Relaxed structures: amorphous SiO2/HfO2 with an oxide layer of 50% La and 50% V

Each slab has the added oxide between SiO2 below and HfO2 above. Learned potentials melted, quenched and relaxed it. DFT then relaxed only its middle, for up to 12 steps.

A slab (Hf24La4O112Si24V4), relaxed in r2SCAN:
168
Lattice="10.5 0 0 0 10.5 0 0 0 30" pbc="T T F"
O 1.109 0.936 5.347
O 3.78 10.468 5.268
O 6.567 9.819 5.527
O 9.047 0.356 5.558
O 8.426 7.992 5.686
Si 2.573 0.771 6.028
Si 8.095 9.594 6.059
Si 10.237 1.318 6.182
O 10.096 2.97 6.192
O 6.473 6.124 6.184
Si 5.128 10.182 6.192
O 3.135 2.263 6.367
O 8.878 5.301 6.431
Si 7.968 6.648 6.541
O 5.051 3.951 6.712
O 5.435 1.147 6.874
O 4.681 8.892 7.078
Si 4.541 2.48 7.163
Si 9.962 4.317 7.155
Si 5.628 5.337 7.335
O 0.673 5.413 7.434
O 2.347 10.496 7.464
O 10.433 0.871 7.737
O 8.275 9.634 7.672
O 4.578 6.407 7.942
O 2.32 7.533 7.853
O 7.896 7.128 8.11
Si 3.906 7.888 8.091
Si 0.96 6.769 8.328
O 10.276 7.886 8.316
O 6.603 4.826 8.533
Si 1.273 0.52 8.568
O 9.624 3.639 8.601
Si 8.754 8.41 8.624
O 4.354 2.448 8.769
Si 8.044 4.122 9.252
O 1.931 1.799 9.368
O 3.98 8.499 9.601
O 0.866 10.02 9.767
Si 3.193 2.695 9.882
O 1.092 6.322 9.877
O 2.677 4.239 10.038
O 7.634 2.786 10.064
O 8.305 8.599 10.116
O 8.592 5.222 10.302
Si 2.107 5.518 10.831
O 8.255 0.423 11.071
Si 3.557 8.164 11.135
O 3.855 2.354 11.298
O 3.272 6.565 11.266
O 6.816 6.791 11.303
Si 7.786 1.94 11.445
Si 0.913 9.869 11.392
Si 8.546 9.408 11.463
Si 7.922 5.651 11.694
O 2.296 9.05 11.669
O 10.082 9.029 11.846
O 6.352 1.847 12.137
O 4.844 8.457 12.079
O 0.713 0.774 12.185
O 1.305 5.148 12.215
O 9.02 2.355 12.44
O 7.082 4.518 12.422
Si 6.235 7.751 12.448
Si 4.82 2.149 12.592
O 7.452 8.892 12.596
O 9.132 6.189 12.704
Si 10.057 1.368 13.236
O 4.264 0.879 13.361
V 0.228 5.837 13.431
O 4.832 3.444 13.615
O 6.211 6.913 13.842
O 9.368 0.089 14.048
O 0.851 7.3 14.148
Hf 6.143 4.83 14.179
O 0.28 2.054 14.495
O 0.198 4.825 14.671
O 7.936 4.349 14.898
La 8.012 8.702 15.076
O 1.803 9.537 15.149
La 3.623 0.493 15.379
O 5.87 9.597 15.481
Si 1.116 8.126 15.575
Hf 0.195 0.393 15.779
O 10.179 8.71 16.098
O 6.037 5.026 16.253
O 8.463 6.556 16.275
O 1.734 1.46 16.478
V 7.776 5 16.506
O 1.883 7.276 16.674
La 0.875 3.584 16.945
O 9.376 0.705 17.14
O 4.76 7.883 17.133
O 8.896 3.845 17.244
V 5.72 9.275 17.182
O 4.713 0.249 17.417
O 7.415 8.941 17.41
O 2.641 4.952 17.853
Hf 3.237 7.041 18.209
La 9.118 7.505 18.535
O 7.573 5.525 18.68
O 10.476 2.44 18.949
O 10.361 5.463 18.87
O 2.888 9.19 18.904
O 2.67 2.164 18.986
O 5.135 2.433 18.975
O 10.499 9.422 19.002
O 4.716 5.828 19.066
Hf 9.287 0.639 19.157
Hf 3.767 3.94 19.247
O 5.559 9.366 19.239
Hf 3.904 0.47 19.358
O 7.917 2.12 19.407
Hf 8.885 3.988 19.37
O 2.241 7.106 19.97
O 7.488 7.586 20.308
O 7.801 10.072 20.26
Hf 6.26 5.87 20.39
Hf 1.371 9.087 20.377
Hf 1.268 2.212 20.538
Hf 6.316 2.435 20.565
O 2.274 4.112 20.594
Hf 0.94 5.7 20.568
V 6.484 9.014 20.644
O 2.338 0.404 20.727
O 7.465 4.191 20.801
O 10.299 0.727 20.948
O 10.425 7.502 20.95
O 5.153 0.674 20.988
O 10.221 3.992 21.013
O 4.997 4.068 20.974
O 5.202 7.608 21.082
O 1.007 2.304 22.634
O 6.26 2.304 22.64
O 1.01 5.8 22.632
O 6.26 5.806 22.64
O 1.009 9.301 22.634
O 6.263 9.301 22.638
O 3.735 2.307 22.836
O 8.98 2.305 22.828
O 3.733 5.808 22.834
O 8.983 5.808 22.827
O 3.732 9.309 22.836
O 8.984 9.305 22.828
Hf 4.848 0.557 23.127
Hf 10.098 0.557 23.116
Hf 4.849 4.059 23.125
Hf 10.097 4.056 23.114
Hf 4.847 7.559 23.126
Hf 10.099 7.556 23.115
Hf 2.261 2.306 24.22
Hf 7.514 2.304 24.222
Hf 2.261 5.804 24.22
Hf 7.516 5.806 24.221
Hf 2.259 9.305 24.222
Hf 7.517 9.303 24.222
O 0.968 0.555 24.589
O 6.222 0.555 24.597
O 8.664 0.555 24.643
O 0.968 4.056 24.588
O 3.409 4.056 24.648
O 6.221 4.058 24.597
O 8.662 4.056 24.64
O 0.967 7.556 24.589
O 3.407 7.556 24.649
O 6.221 7.561 24.596
O 8.664 7.554 24.645
O 3.408 0.557 24.651

A slab (Hf24La4O112Si24V4), relaxed in r2SCAN:
168
Lattice="10.5 0 0 0 10.5 0 0 0 30" pbc="T T F"
O 0.8 4.905 5.3
O 2.121 7.28 5.284
O 0.813 2.128 5.645
O 3.674 9.359 5.589
O 4.831 1.484 5.694
O 10.127 7.461 5.655
O 3.021 3.514 5.761
Si 0.868 6.426 5.868
O 6.137 9.443 5.924
Si 1.425 3.586 6.048
O 0.05 10.174 6.058
Si 4.831 10.38 6.168
Si 3.241 7.932 6.256
Si 4.372 2.923 6.449
O 5.405 4.219 6.434
O 4.287 6.705 6.44
Si 9.913 8.779 6.609
O 6.742 6.724 6.677
Si 0.687 0.964 6.795
O 8.355 8.876 6.838
Si 6.857 8.357 6.92
Si 5.452 5.758 7.047
O 2.126 0.716 7.538
O 1.055 6.288 7.486
O 1.073 3.748 7.624
O 2.691 8.242 7.773
O 4.603 10.493 7.76
O 10.264 1.556 8.019
O 4.023 2.496 7.992
O 0.096 8.623 8.071
Si 3.498 0.993 8.39
Si 1.317 7.613 8.376
O 6.269 8.581 8.406
O 5.309 5.519 8.654
Si 0.381 2.865 8.778
O 9.863 3.731 9.711
O 1.558 2.402 9.822
O 3.349 0.557 9.93
O 1.307 7.387 9.945
Si 5.903 8.495 9.969
O 4.319 8.697 10.15
Si 5.43 5.639 10.241
O 6.269 7.015 10.564
O 6.198 4.325 10.783
O 3.938 5.723 10.858
O 10.231 9.552 10.93
O 6.649 9.655 10.917
Si 3.463 9.814 10.97
Si 0.815 8.409 11.113
Si 9.684 3.7 11.345
Si 1.813 2.394 11.446
O 6.049 1.745 11.567
O 8.299 2.936 11.605
O 2.234 9.02 11.654
Si 6.735 3.203 11.812
O 3.021 3.444 11.79
Si 5.957 0.202 12.011
O 0.397 2.92 12.048
Si 3.247 5.004 12.137
O 9.681 5.12 12.115
O 2.108 1.046 12.221
O 0.046 7.442 12.178
O 4.43 10.249 12.198
O 1.824 5.632 12.519
La 8.978 9.391 12.827
Si 0.301 6.012 12.909
O 6.493 3.748 13.302
O 4.294 5.243 13.351
O 6.722 10.422 13.424
O 9.415 0.842 14.031
O 0.383 9.015 14.116
Si 5.553 4.706 14.209
La 2.04 0.09 14.265
O 0.083 6.125 14.495
O 6.43 5.927 14.794
O 4.373 0.26 14.852
O 8.393 7.75 14.912
V 5.885 10.179 15.085
O 4.978 3.739 15.361
O 5.918 8.438 15.369
Si 7.007 7.226 15.599
V 9.675 0.921 15.701
Hf 10.332 7.893 15.687
O 0.796 1.444 15.865
O 2.129 4.006 15.98
O 1.806 8.74 16.204
O 6.656 0.517 16.256
O 8.802 2.231 16.445
O 9.547 9.834 16.373
V 3.67 3.633 16.546
La 10.461 4.141 16.764
O 3.682 2.069 17.185
O 0.204 6.542 17.183
O 7.25 6.863 17.151
O 3.88 10.047 17.347
O 3.989 7.423 17.39
V 2.885 8.739 17.508
O 4.076 4.697 17.749
La 7.538 1.377 18.485
O 10.049 2.857 18.763
Hf 3.948 1.055 18.937
O 9.213 5.274 18.972
O 2.108 7.785 18.952
O 9.233 7.885 19.05
O 2.073 10.325 19.013
O 5.715 10.459 19.03
O 1.962 5.235 19.083
Hf 3.787 6.278 19.068
Hf 7.617 6.567 19.097
O 9.403 0.182 19.202
O 5.774 5.676 19.309
Hf 0.352 6.658 19.285
O 5.154 2.578 19.531
Hf 0.595 1.314 19.614
O 2.427 2.331 19.626
O 7.588 2.91 20.263
O 4.12 7.977 20.392
O 7.207 8.051 20.391
Hf 9.273 3.916 20.558
Hf 5.88 4.079 20.579
Hf 2.239 9.087 20.65
Hf 9.153 9.246 20.581
Hf 2.031 3.975 20.665
Hf 5.715 9.355 20.662
O 0.478 8.031 20.833
O 3.893 0.044 21.031
O 3.885 4.969 20.966
O 0.399 5.313 21.044
O 0.382 2.706 21.11
O 7.609 5.314 21.062
O 7.481 10.464 21.141
O 0.539 10.496 21.156
O 2.217 4.098 22.732
O 5.714 4.1 22.734
O 9.216 4.094 22.736
O 2.216 9.346 22.748
O 5.715 9.347 22.748
O 9.215 9.343 22.747
O 2.217 1.372 22.936
O 5.719 1.372 22.938
O 9.217 1.367 22.94
O 2.216 6.624 22.933
O 5.721 6.624 22.938
O 9.218 6.622 22.934
Hf 0.468 0.258 23.232
Hf 3.967 0.259 23.232
Hf 7.466 0.257 23.233
Hf 0.467 5.509 23.218
Hf 3.967 5.512 23.218
Hf 7.469 5.51 23.221
Hf 2.218 2.848 24.317
Hf 5.718 2.848 24.319
Hf 9.218 2.843 24.32
Hf 2.217 8.091 24.327
Hf 5.719 8.093 24.329
Hf 9.219 8.09 24.327
O 0.468 1.7 24.75
O 3.968 1.701 24.748
O 0.47 4.138 24.689
O 3.963 4.14 24.689
O 7.463 4.137 24.691
O 0.467 6.944 24.749
O 3.967 6.945 24.747
O 0.467 9.385 24.703
O 3.966 9.385 24.703
O 7.463 9.384 24.705
O 7.467 1.698 24.753
O 7.473 6.944 24.752

A slab (Hf24La4O112Si24V4), relaxed in r2SCAN:
168
Lattice="10.5 0 0 0 10.5 0 0 0 30" pbc="T T F"
O 8.537 1.519 5.351
O 7.627 9.33 5.387
O 7.318 6.586 5.453
O 8.149 4.062 5.626
O 9.685 7.836 5.583
O 0.241 3.421 5.693
O 1.026 5.926 5.857
Si 9.214 2.897 6.01
O 5.529 4.662 5.998
Si 8.112 7.9 6.017
Si 7.677 0.293 6.081
O 2.837 4.144 6.245
Si 7.079 5.138 6.187
Si 0.442 7.311 6.435
O 6.146 0.677 6.515
Si 1.261 4.443 6.495
O 1.574 8.473 6.701
Si 4.309 4.074 6.923
O 4.557 2.524 7.236
O 8.451 0.153 7.499
O 9.367 2.627 7.608
O 7.882 7.853 7.638
Si 5.653 1.527 7.834
O 7.405 5.312 7.779
O 10.353 6.924 7.886
O 3.285 7.091 7.999
O 0.984 4.418 8.114
Si 2.449 8.462 8.085
Si 8.473 1.536 8.368
O 7.002 2.208 8.437
O 4.376 4.827 8.358
O 3.362 9.729 8.433
Si 7.291 6.694 8.627
O 5.745 7.101 8.775
Si 4.351 6.326 8.934
O 5.256 0.678 9.123
O 1.395 8.419 9.328
Si 0.371 7.178 9.471
Si 1.249 4.335 9.685
Si 4.072 10.326 9.732
O 8.982 1.26 9.868
O 2.591 3.505 10.128
O 1.189 5.904 10.072
O 7.777 6.276 10.074
O 0.088 3.599 10.514
O 3.909 6.465 10.476
O 3.184 0.895 10.604
O 9.806 7.539 10.669
O 4.502 9.114 10.655
Si 3.23 2.428 11.152
Si 8.656 6.605 11.373
Si 3.899 7.797 11.433
Si 9.028 1.086 11.491
O 4.691 2.957 11.658
O 10.384 0.332 11.91
Si 10.01 3.866 12.006
O 9.224 5.261 12.025
O 2.487 8.158 12.031
O 7.722 0.423 12.135
O 9.073 2.586 12.278
O 2.357 2.211 12.535
O 7.66 7.18 12.521
O 5.056 7.565 12.508
O 5.948 5.104 12.751
La 1.671 10.044 12.859
Si 4.907 3.896 12.995
O 0.693 4.084 13.115
Si 6.222 6.675 13.102
O 3.401 4.437 13.366
Si 2.1 3.475 13.585
O 5.474 2.962 14.221
La 7.182 0.705 14.269
O 0.552 8.818 14.628
O 6.021 6.935 14.7
O 5.821 9.609 14.767
O 3.615 8.201 15.007
O 2.088 2.913 15.077
O 2.418 0.114 15.252
Si 5.182 8.268 15.346
O 7.521 4.372 15.441
O 8.484 7.836 15.423
O 9.051 0.042 15.717
V 9.683 8.941 15.689
V 6.21 3.461 15.869
V 2.38 1.545 16.206
Hf 2.134 8.626 16.221
O 1.94 6.597 16.323
O 6.807 2.015 16.448
La 7.263 6.309 16.836
O 5.4 4.538 16.948
O 5.464 7.969 16.921
O 1.061 1.374 17.13
O 3.814 1.611 17.148
O 0.017 8.509 17.141
O 10.478 4.83 17.171
V 1.49 5.471 17.5
O 3.078 9.157 17.834
O 2.646 4.259 17.855
La 9.319 1.272 18.186
O 8.181 3.441 18.689
O 8.273 9.615 18.693
O 8.621 6.517 18.845
O 5.918 6.402 18.888
O 3.367 6.516 18.874
Hf 4.571 8.175 18.91
O 5.596 10.007 18.926
Hf 4.601 1.204 19.016
Hf 4.514 4.819 19.036
O 0.768 6.375 18.968
O 0.281 3.005 19.13
O 5.461 2.967 19.056
O 0.35 10.012 19.133
Hf 9.674 4.69 19.318
Hf 9.725 8.322 19.264
O 2.88 1.25 19.953
O 8.108 1.265 20.27
Hf 7.068 3.03 20.41
O 3.058 8.438 20.44
Hf 7.106 9.967 20.396
Hf 1.651 2.958 20.515
O 3.03 4.562 20.463
Hf 7.182 6.513 20.524
Hf 2.072 6.554 20.531
Hf 1.715 10.049 20.499
O 8.28 4.76 20.821
O 5.756 8.183 20.798
O 8.328 8.248 20.789
O 5.66 1.201 20.9
O 5.715 4.803 20.854
O 0.552 8.146 20.915
O 0.513 4.776 20.969
O 0.63 1.242 21.082
O 1.657 2.979 22.599
O 6.904 2.984 22.578
O 1.655 6.484 22.602
O 6.902 6.488 22.581
O 1.656 9.986 22.6
O 6.902 9.995 22.577
O 4.375 2.987 22.782
O 9.629 2.981 22.786
O 4.373 6.488 22.779
O 9.63 6.485 22.789
O 4.373 9.988 22.78
O 9.629 9.984 22.784
Hf 0.247 1.233 23.081
Hf 5.492 1.238 23.061
Hf 0.244 4.733 23.084
Hf 5.491 4.738 23.062
Hf 0.245 8.236 23.083
Hf 5.49 8.239 23.06
Hf 2.911 2.984 24.181
Hf 8.152 2.982 24.167
Hf 2.912 6.485 24.181
Hf 8.152 6.486 24.168
Hf 2.911 9.985 24.182
Hf 8.153 9.986 24.166
O 6.86 1.242 24.538
O 6.859 4.739 24.535
O 6.86 8.245 24.531
O 1.616 1.237 24.558
O 4.06 1.234 24.599
O 9.302 1.232 24.6
O 1.614 4.735 24.558
O 4.059 4.737 24.596
O 9.298 4.732 24.599
O 1.616 8.237 24.558
O 4.06 8.235 24.598
O 9.3 8.236 24.601

A slab (Hf24La4O112Si24V4), relaxed in r2SCAN:
168
Lattice="10.5 0 0 0 10.5 0 0 0 30" pbc="T T F"
O 0.289 7.352 5.405
O 8.168 8.371 5.403
O 5.524 9.154 5.534
O 7.539 0.433 5.563
O 8.546 5.795 5.612
O 2.95 8.216 5.609
O 7.878 3.098 5.939
Si 9.219 7.242 5.938
Si 7.068 9.426 6.005
O 3.415 0.221 6.265
O 9.895 1.526 6.332
O 10.325 4.081 6.31
Si 1.636 7.568 6.331
Si 4.06 9.236 6.264
Si 8.265 1.59 6.44
Si 8.732 4.411 6.431
O 1.94 2.366 6.458
Si 0.412 2.685 6.874
O 2.099 6.208 7.104
Si 2.875 1.327 7.309
O 1.203 8.597 7.521
O 9.375 7.399 7.555
O 7.112 9.356 7.637
O 4.313 8.902 7.815
O 7.849 1.303 8.019
O 4.19 2.051 7.955
O 8.316 4.594 7.975
Si 10.303 8.498 8.318
O 9.588 9.929 8.268
O 1.874 0.763 8.499
O 0.317 2.795 8.503
O 5.764 4.244 8.504
O 3.12 4.274 8.529
Si 2.657 5.803 8.578
Si 8.041 10.284 8.604
Si 4.426 3.384 8.857
O 3.954 6.67 9.034
Si 7.222 4.407 9.14
Si 4.303 8.234 9.267
Si 1.168 1.867 9.536
O 1.446 5.82 9.644
O 0.001 7.946 9.841
O 7.065 5.767 10.041
O 7.593 3.204 10.131
O 5.721 8.18 10.085
O 7.645 10.281 10.163
O 2.394 2.55 10.348
O 3.27 8.91 10.283
O 4.773 2.985 10.37
O 0.162 1.489 10.728
Si 0.576 6.686 10.688
V 6.093 6.77 11.069
Si 3.692 2.224 11.283
O 9.899 5.828 11.403
O 3.869 0.626 11.462
Si 8.09 0.005 11.718
Si 7.446 2.853 11.715
Si 3.06 9.7 11.7
O 4.57 6.185 11.794
O 1.461 9.925 11.751
O 8.589 1.615 11.905
O 1.662 7.142 11.851
O 9.348 9.447 11.919
O 7.109 7.243 12.21
Si 0.038 1.965 12.317
O 6.207 2.12 12.308
O 7.846 4.288 12.42
Si 9.351 4.873 12.625
O 10.195 3.506 12.693
V 2.989 6.282 12.66
O 1.635 2.116 12.784
O 3.908 2.842 12.791
O 2.251 4.725 12.773
Si 0.22 9.791 12.764
O 7.084 10.061 12.881
O 3.604 9.122 13.079
O 10.303 0.732 13.376
Si 2.495 3.26 13.499
La 5.22 0.738 13.875
O 0.379 8.746 13.948
O 9.477 5.728 14.001
La 8.227 8.258 14.146
O 3.191 6.7 14.192
O 2.567 3.258 15.073
O 6.224 7.794 15.11
La 2.256 8.672 15.383
O 3.25 0.301 15.516
O 5.776 2.006 15.638
V 9.867 5.872 15.821
O 0.721 6.769 15.857
O 8.662 9.956 15.885
O 0.441 1.584 16.033
O 7.19 4.621 16.203
O 8.546 6.936 16.168
Hf 2.413 1.794 16.451
Hf 6.359 6.428 16.475
V 9.741 0.528 16.656
O 10.271 4.467 16.737
O 0.574 9.65 16.901
O 8.461 1.69 16.988
Hf 6.815 2.878 16.997
O 4.601 5.711 17.045
O 3.03 3.06 17.916
O 6.3 7.618 18.139
La 7.247 9.915 18.162
O 2.303 0.811 18.333
O 5.951 1.16 18.311
O 9.553 6.414 18.481
O 9.629 0.241 18.567
Hf 3.987 4.656 18.571
O 2.584 8.408 18.637
O 5.895 3.71 18.685
O 2.065 5.481 18.688
Hf 0.008 4.675 18.769
Hf 1.127 9.8 18.817
O 8.911 3.446 19.132
O 0.778 3.084 19.864
Hf 2.183 7.007 19.947
Hf 9.51 1.826 20.02
Hf 2.512 2.04 19.966
Hf 5.689 2.107 20.044
Hf 6.181 7.14 20.069
Hf 9.323 7.347 20.142
O 7.651 8.572 20.127
O 4.213 6.283 20.241
O 0.512 8.395 20.162
O 3.991 3.381 20.314
O 7.605 1.083 20.448
O 0.79 0.632 20.517
O 4.179 0.796 20.527
O 7.622 5.953 20.518
O 0.44 5.868 20.575
O 2.391 1.912 22.173
O 5.888 1.909 22.172
O 9.391 1.907 22.172
O 2.384 7.16 22.167
O 5.89 7.157 22.169
O 9.393 7.157 22.169
O 2.389 4.633 22.363
O 5.891 4.632 22.363
O 9.39 4.629 22.359
O 2.391 9.886 22.364
O 5.89 9.882 22.361
O 9.39 9.881 22.36
Hf 0.641 0.502 22.654
Hf 4.141 0.502 22.655
Hf 7.641 0.499 22.654
Hf 4.14 5.749 22.651
Hf 7.642 5.748 22.652
Hf 0.639 5.751 22.651
Hf 2.39 3.166 23.756
Hf 5.89 3.164 23.755
Hf 9.39 3.165 23.754
Hf 2.389 8.414 23.752
Hf 5.89 8.414 23.751
Hf 9.39 8.414 23.752
O 0.64 1.874 24.127
O 4.141 1.875 24.128
O 7.64 1.873 24.123
O 0.64 7.123 24.125
O 4.136 7.124 24.119
O 7.642 7.123 24.122
O 0.638 4.316 24.181
O 4.139 4.316 24.181
O 7.642 4.315 24.182
O 0.639 9.565 24.181
O 4.14 9.564 24.181
O 7.639 9.564 24.18

A slab (Hf24La4O112Si24V4), relaxed in r2SCAN:
168
Lattice="10.5 0 0 0 10.5 0 0 0 30" pbc="T T F"
O 8.62 4.161 5.335
O 5.714 4.137 5.527
O 0.747 5.16 5.493
O 2.702 7.331 5.62
O 5.277 7.773 5.807
O 7.341 6.293 5.944
O 3.892 2.138 5.955
Si 7.195 4.681 6.005
O 3.81 9.864 6.132
Si 10.064 4.243 6.154
O 3.202 4.806 6.243
Si 2.022 5.938 6.21
Si 4.367 3.67 6.378
Si 3.845 8.242 6.375
O 0.061 2.708 6.504
O 7.486 8.92 6.593
Si 6.628 7.547 6.66
O 9.301 0.423 6.773
Si 3.911 0.792 6.913
Si 8.727 9.537 7.424
O 7.202 4.192 7.543
O 9.757 8.275 7.506
Si 9.943 1.676 7.628
O 9.688 4.899 7.606
O 1.394 6.51 7.592
O 2.667 0.768 7.923
O 5.21 1.019 7.909
O 4.679 3.568 7.967
O 3.847 7.892 7.978
O 6.277 7.185 8.227
Si 0.535 7.675 8.313
Si 8.517 4.153 8.463
O 8.979 2.593 8.579
O 1.433 8.998 8.556
O 0.371 0.977 8.759
Si 5.148 2.332 8.895
O 8.257 10.079 8.874
Si 1.675 0.043 8.96
Si 4.896 7.31 9.085
O 6.676 2.098 9.46
O 4.454 5.874 9.738
O 0.194 7.095 9.802
Si 7.063 0.51 9.854
O 8.239 4.754 9.908
O 3.979 2.205 9.956
O 2.597 0.05 10.362
O 5.475 0.122 10.369
O 5.082 8.223 10.388
Si 4.006 0.803 10.79
O 2.235 5.872 11.066
Si 0.695 6.315 11.132
Si 3.802 5.553 11.202
O 7.849 0.552 11.257
O 10.407 4.927 11.321
Si 8.891 4.4 11.352
O 8.896 2.851 11.72
O 4.171 4.1 11.783
Si 5.317 7.911 11.954
O 6.87 7.553 12.223
O 4.009 1.425 12.304
Si 7.819 1.787 12.318
O 6.357 2.592 12.342
O 4.369 6.629 12.305
O 8.032 5.191 12.438
O 0.41 7.251 12.455
Si 4.772 2.844 12.662
O 4.871 9.16 12.886
Si 7.442 6.428 13.253
O 8.094 1.346 13.812
Si 10.373 7.053 13.97
O 8.726 7.086 14.051
O 4.703 3.278 14.217
O 6.342 5.953 14.274
O 0.415 5.576 14.479
V 5.107 9.571 14.611
O 1.065 1.214 14.734
O 5.154 0.659 14.937
O 0.229 8.124 15.113
La 6.845 2.462 15.322
O 6.494 8.905 15.261
O 8.891 3.896 15.35
La 4.606 5.266 15.45
O 3.914 8.744 15.643
V 10.262 4.616 15.828
V 1.046 1.521 16.28
O 0.903 3.415 16.324
La 8.352 7.983 16.541
O 6.076 4.221 16.801
La 1.706 8.557 16.833
O 2.408 0.549 16.895
O 10.106 0.726 16.879
O 6.331 6.738 16.933
O 9.817 5.852 16.996
O 3.367 6.648 17.193
Hf 4.98 8.129 17.326
O 7.172 1.6 17.538
O 6.306 9.572 17.936
O 9.303 8.984 18.322
Hf 6.41 5.339 18.495
O 3.74 9.168 18.562
V 6.517 0.682 18.712
O 1.124 7.09 18.727
O 4.745 1.278 18.823
O 1.177 1.798 18.756
O 4.467 4.411 18.819
O 8.242 4.357 18.757
Hf 10.015 0.447 18.93
O 1.16 4.617 18.924
O 1.201 9.751 18.88
Hf 2.841 0.58 19.024
O 7.92 6.892 19.038
Hf 2.867 5.803 19.135
Hf 9.84 5.827 19.166
O 5.085 6.974 19.194
O 8.019 0.193 19.519
O 6.496 2.021 20.239
O 9.757 2.065 20.236
Hf 8.267 8.621 20.17
Hf 4.667 3.079 20.315
Hf 1.138 3.163 20.302
Hf 8.117 3.216 20.403
Hf 1.095 8.365 20.383
Hf 4.469 8.471 20.408
O 2.916 2.036 20.497
O 2.841 7.205 20.606
O 9.881 7.266 20.602
O 6.37 4.535 20.713
O 2.889 4.513 20.825
O 9.874 4.55 20.813
O 6.325 9.263 20.751
O 2.897 9.831 20.828
O 9.993 9.785 20.806
O 1.132 3.34 22.46
O 4.63 3.345 22.457
O 8.139 3.34 22.459
O 1.135 8.589 22.467
O 4.634 8.594 22.465
O 8.143 8.589 22.468
O 1.131 0.617 22.663
O 4.632 0.619 22.657
O 8.135 0.616 22.661
O 1.133 5.868 22.66
O 4.635 5.872 22.652
O 8.136 5.869 22.657
Hf 2.884 4.757 22.941
Hf 6.384 4.758 22.94
Hf 9.885 4.755 22.945
Hf 2.881 10.006 22.95
Hf 6.383 10.007 22.949
Hf 9.884 10.004 22.954
Hf 1.132 2.095 24.047
Hf 4.631 2.095 24.041
Hf 8.133 2.092 24.046
Hf 4.636 7.342 24.047
Hf 1.135 7.34 24.052
Hf 8.137 7.339 24.051
O 2.881 3.39 24.416
O 6.381 3.389 24.412
O 9.882 3.388 24.421
O 2.883 8.638 24.424
O 6.386 8.637 24.421
O 9.888 8.636 24.43
O 2.883 0.949 24.472
O 6.381 0.949 24.47
O 9.881 0.947 24.476
O 2.888 6.195 24.469
O 6.385 6.195 24.468
O 9.884 6.194 24.473
